Relaxed surfaces of AgAu11Cu10Pd2 (P4mm)

Miller indices refer to the conventional cell with roughly a = 5.6 Å, c = 11.2 Å. A slab's termination, or an adsorbate's site, needn't be the most stable one. Unless it was free, the lattice is the bulk crystal's, which may come from another functional.

A (001) slab (AgAu11Cu10Pd2), relaxed in RPBE with the first 12 atoms held:
24
Lattice="5.7295 0 0 0 5.7295 0 0 0 23.7268" pbc="T T F"
Ag 0 0 5.872
Au 2.865 2.865 6.004
Au 2.865 0 6.055
Au 0 2.865 6.055
Cu 1.422 1.422 7.84
Cu 4.307 1.422 7.84
Cu 1.422 4.307 7.84
Cu 4.307 4.307 7.84
Cu 0 0 9.537
Pd 2.865 0 9.518
Pd 0 2.865 9.518
Cu 2.865 2.865 9.571
Au 1.43 1.43 11.545
Au 4.299 1.43 11.545
Au 1.43 4.299 11.545
Au 4.299 4.299 11.545
Cu 0 0 13.421
Cu 2.865 0 13.424
Cu 0 2.865 13.424
Cu 2.865 2.865 13.415
Au 1.433 1.433 15.251
Au 4.297 1.433 15.251
Au 1.433 4.297 15.251
Au 4.297 4.297 15.251

A (001) slab with O added as an adsorbate (Ag2Au22Cu20OPd4), relaxed in RPBE with the first 24 atoms held:
49
Lattice="5.7295 5.7295 0 -5.7295 5.7295 0 0 0 23.7268" pbc="T T F"
Au -1.433 1.433 5.976
Au 1.433 1.433 5.976
Au -4.297 4.297 5.976
Au -1.433 4.297 5.976
Au 1.433 4.297 5.976
Au 4.297 4.297 5.976
Au -1.433 7.162 5.976
Au 1.433 7.162 5.976
Cu 0 0 7.806
Cu -2.865 2.865 7.812
Cu 0 2.865 7.803
Cu 2.865 2.865 7.812
Cu -2.865 5.729 7.803
Cu 0 5.729 7.806
Cu 2.865 5.729 7.803
Cu 0 8.594 7.803
Au -1.43 1.43 9.682
Au 1.43 1.43 9.682
Au -4.299 4.299 9.682
Au -1.43 4.299 9.682
Au 1.43 4.299 9.682
Au 4.299 4.299 9.682
Au -1.43 7.16 9.682
Au 1.43 7.16 9.682
Pd 0.014 2.877 11.726
Cu 2.864 2.865 11.665
Cu -5.721 5.723 11.698
Pd -2.865 5.737 11.681
Cu -0.008 5.721 11.696
Pd 2.864 5.731 11.681
Pd -0.012 8.607 11.725
Cu 2.865 8.584 11.654
Cu -4.249 4.333 13.384
Cu -1.479 4.331 13.382
Cu 1.479 4.296 13.4
Cu 4.25 4.297 13.396
Cu -4.25 7.15 13.397
Cu -1.476 7.15 13.393
Cu 1.41 7.132 13.356
Cu 4.316 7.134 13.357
Au -0.02 2.885 15.096
Au 0.021 8.617 15.093
Au 2.862 5.771 15.173
Au 2.864 8.554 15.185
Au -2.866 5.644 15.294
Ag 0.019 5.74 15.347
Ag 5.706 5.74 15.342
Au 2.866 3.034 15.429
O -2.806 7.137 16.699

A (001) slab with O added as an adsorbate (Ag2Au22Cu20OPd4), relaxed in RPBE with the first 24 atoms held:
49
Lattice="5.7295 5.7295 0 -5.7295 5.7295 0 0 0 23.7268" pbc="T T F"
Au -1.433 1.433 5.976
Au 1.433 1.433 5.976
Au -4.297 4.297 5.976
Au -1.433 4.297 5.976
Au 1.433 4.297 5.976
Au 4.297 4.297 5.976
Au -1.433 7.162 5.976
Au 1.433 7.162 5.976
Cu 0 0 7.806
Cu -2.865 2.865 7.812
Cu 0 2.865 7.803
Cu 2.865 2.865 7.812
Cu -2.865 5.729 7.803
Cu 0 5.729 7.806
Cu 2.865 5.729 7.803
Cu 0 8.594 7.803
Au -1.43 1.43 9.682
Au 1.43 1.43 9.682
Au -4.299 4.299 9.682
Au -1.43 4.299 9.682
Au 1.43 4.299 9.682
Au 4.299 4.299 9.682
Au -1.43 7.16 9.682
Au 1.43 7.16 9.682
Cu -0.013 0.013 11.678
Cu -2.851 2.851 11.675
Pd -0.006 2.864 11.71
Cu 2.863 2.866 11.681
Cu -0.002 5.731 11.688
Pd 2.866 5.735 11.71
Pd -2.837 5.751 11.705
Pd -0.022 8.567 11.705
Cu -4.299 4.299 13.312
Cu -1.417 1.417 13.428
Cu -1.43 4.317 13.393
Cu 1.407 4.322 13.373
Cu -4.316 7.128 13.373
Cu 1.412 7.159 13.393
Cu -1.398 10.045 13.373
Cu -1.408 7.138 13.46
Au 0.034 2.875 15.163
Au 2.855 2.875 15.193
Au -2.874 5.742 15.184
Au 2.855 5.695 15.163
Au -0.013 8.603 15.184
Au -2.782 2.782 15.272
Ag -0.043 0.043 15.448
Ag 0.003 5.727 15.386
O -4.213 4.213 16.316

A (001) slab with O added as an adsorbate (Ag2Au22Cu20OPd4), relaxed in RPBE with the first 24 atoms held:
49
Lattice="5.7295 5.7295 0 -5.7295 5.7295 0 0 0 23.7268" pbc="T T F"
Ag 0 0 5.872
Ag 0 5.729 5.872
Au -2.865 2.865 6.004
Au 2.865 2.865 6.004
Au 0 2.865 6.055
Au -2.865 5.729 6.055
Au 2.865 5.729 6.055
Au 0 8.594 6.055
Cu -1.422 1.422 7.84
Cu 1.422 1.422 7.84
Cu -4.307 4.307 7.84
Cu -1.422 4.307 7.84
Cu 1.422 4.307 7.84
Cu 4.307 4.307 7.84
Cu -1.422 7.152 7.84
Cu 1.422 7.152 7.84
Cu 0 0 9.537
Pd 0 2.865 9.518
Pd -2.865 5.729 9.518
Cu 0 5.729 9.537
Pd 2.865 5.729 9.518
Pd 0 8.594 9.518
Cu -2.865 2.865 9.571
Cu 2.865 2.865 9.571
Au -1.427 1.431 11.528
Au 1.427 1.431 11.528
Au -1.43 7.161 11.522
Au 1.43 7.161 11.522
Au -4.295 4.304 11.558
Au -1.437 4.295 11.555
Au 1.437 4.295 11.555
Au 4.295 4.304 11.558
Cu 0 0.073 13.449
Cu 0 2.816 13.443
Cu 0 5.729 13.383
Cu -2.896 5.794 13.429
Cu 2.896 5.794 13.429
Cu -2.897 8.544 13.424
Cu 2.897 8.544 13.424
Cu 0 8.604 13.387
Au -1.443 4.338 15.194
Au 1.443 4.338 15.194
Au -1.397 7.174 15.226
Au 1.397 7.174 15.226
Au -1.431 10.013 15.196
Au 1.431 10.013 15.196
Au -4.172 7.176 15.422
Au 4.172 7.176 15.422
O 0 1.497 16.759

A (001) slab with O2H added as an adsorbate (Ag2Au22Cu20HO2Pd4), relaxed in RPBE with the first 24 atoms held:
51
Lattice="5.7295 5.7295 0 -5.7295 5.7295 0 0 0 23.7268" pbc="T T F"
Au -1.433 1.433 5.976
Au 1.433 1.433 5.976
Au -4.297 4.297 5.976
Au -1.433 4.297 5.976
Au 1.433 4.297 5.976
Au 4.297 4.297 5.976
Au -1.433 7.162 5.976
Au 1.433 7.162 5.976
Cu 0 0 7.806
Cu -2.865 2.865 7.812
Cu 0 2.865 7.803
Cu 2.865 2.865 7.812
Cu -2.865 5.729 7.803
Cu 0 5.729 7.806
Cu 2.865 5.729 7.803
Cu 0 8.594 7.803
Au -1.43 1.43 9.682
Au 1.43 1.43 9.682
Au -4.299 4.299 9.682
Au -1.43 4.299 9.682
Au 1.43 4.299 9.682
Au 4.299 4.299 9.682
Au -1.43 7.16 9.682
Au 1.43 7.16 9.682
Cu 0 0.012 11.66
Cu -2.869 2.876 11.69
Pd 0 2.858 11.684
Cu 2.868 2.873 11.69
Pd -2.864 5.722 11.716
Cu 0.001 5.729 11.658
Pd 2.861 5.718 11.713
Pd 0.001 8.601 11.682
Cu -1.384 1.425 13.381
Cu 1.378 1.429 13.388
Cu -1.358 4.293 13.387
Cu 1.361 4.289 13.391
Cu -1.393 7.147 13.357
Cu 1.396 7.144 13.357
Cu -1.364 10.08 13.385
Cu 1.36 10.083 13.388
Au -2.842 5.733 15.1
Au 2.845 5.731 15.104
Au -2.83 8.606 15.147
Au 2.835 8.606 15.138
Au 0.002 8.582 15.166
Au 0.006 2.908 15.256
Ag 0.002 5.76 15.382
Ag 0.004 11.392 15.481
O -0.239 1.584 17.116
O 0.902 1.59 18.042
H 0.583 2.243 18.694

A (001) slab with O2H added as an adsorbate (Ag2Au22Cu20HO2Pd4), relaxed in RPBE with the first 24 atoms held:
51
Lattice="5.7295 5.7295 0 -5.7295 5.7295 0 0 0 23.7268" pbc="T T F"
Au -1.433 1.433 5.976
Au 1.433 1.433 5.976
Au -4.297 4.297 5.976
Au -1.433 4.297 5.976
Au 1.433 4.297 5.976
Au 4.297 4.297 5.976
Au -1.433 7.162 5.976
Au 1.433 7.162 5.976
Cu 0 0 7.806
Cu -2.865 2.865 7.812
Cu 0 2.865 7.803
Cu 2.865 2.865 7.812
Cu -2.865 5.729 7.803
Cu 0 5.729 7.806
Cu 2.865 5.729 7.803
Cu 0 8.594 7.803
Au -1.43 1.43 9.682
Au 1.43 1.43 9.682
Au -4.299 4.299 9.682
Au -1.43 4.299 9.682
Au 1.43 4.299 9.682
Au 4.299 4.299 9.682
Au -1.43 7.16 9.682
Au 1.43 7.16 9.682
Cu 0.002 0.002 11.664
Pd 0.005 2.863 11.715
Cu 2.86 2.871 11.687
Pd -2.86 5.729 11.685
Cu -0.007 5.731 11.66
Pd 2.86 5.73 11.68
Pd 0.004 8.596 11.712
Cu 2.862 8.59 11.686
Cu 4.317 4.34 13.361
Cu -4.28 4.364 13.382
Cu -1.437 4.362 13.39
Cu 1.388 4.36 13.378
Cu -4.275 7.091 13.386
Cu -1.437 7.1 13.386
Cu 1.392 7.106 13.378
Cu 4.313 7.123 13.363
Au 0.001 2.854 15.095
Au 2.862 2.904 15.149
Au 0 8.606 15.097
Au 2.868 5.731 15.173
Au 2.86 8.56 15.15
Au -2.899 5.738 15.291
Ag 0.036 5.731 15.435
Ag 5.694 5.73 15.377
O -2.56 5.6 17.439
O -1.145 5.817 17.749
H -1.166 6.733 18.093

A (001) slab with O2H added as an adsorbate (Ag2Au22Cu20HO2Pd4), relaxed in RPBE with the first 24 atoms held:
51
Lattice="5.7295 5.7295 0 -5.7295 5.7295 0 0 0 23.7268" pbc="T T F"
Au -1.433 1.433 5.976
Au 1.433 1.433 5.976
Au -4.297 4.297 5.976
Au -1.433 4.297 5.976
Au 1.433 4.297 5.976
Au 4.297 4.297 5.976
Au -1.433 7.162 5.976
Au 1.433 7.162 5.976
Cu 0 0 7.806
Cu -2.865 2.865 7.812
Cu 0 2.865 7.803
Cu 2.865 2.865 7.812
Cu -2.865 5.729 7.803
Cu 0 5.729 7.806
Cu 2.865 5.729 7.803
Cu 0 8.594 7.803
Au -1.43 1.43 9.682
Au 1.43 1.43 9.682
Au -4.299 4.299 9.682
Au -1.43 4.299 9.682
Au 1.43 4.299 9.682
Au 4.299 4.299 9.682
Au -1.43 7.16 9.682
Au 1.43 7.16 9.682
Cu -2.855 2.866 11.669
Pd 0.003 2.861 11.681
Cu -5.719 5.728 11.677
Pd -2.872 5.73 11.711
Cu 0.009 5.73 11.681
Pd 2.859 5.734 11.716
Cu -2.863 8.59 11.671
Pd -0.011 8.599 11.685
Cu -1.378 1.407 13.367
Cu 1.414 1.43 13.393
Cu -1.398 4.313 13.359
Cu 1.423 4.277 13.374
Cu -1.406 7.174 13.381
Cu 1.385 7.202 13.373
Cu -1.395 10.017 13.386
Cu 1.385 10.013 13.387
Au -2.865 5.721 15.116
Au 2.845 5.753 15.081
Au -2.815 2.871 15.176
Au -0.002 2.862 15.181
Au 2.823 2.868 15.235
Au 0.056 8.56 15.234
Ag -0.001 5.695 15.338
Ag 0 0.019 15.402
O -1.074 8.776 17.167
O -0.794 10.114 17.71
H 4.045 4.643 18.019
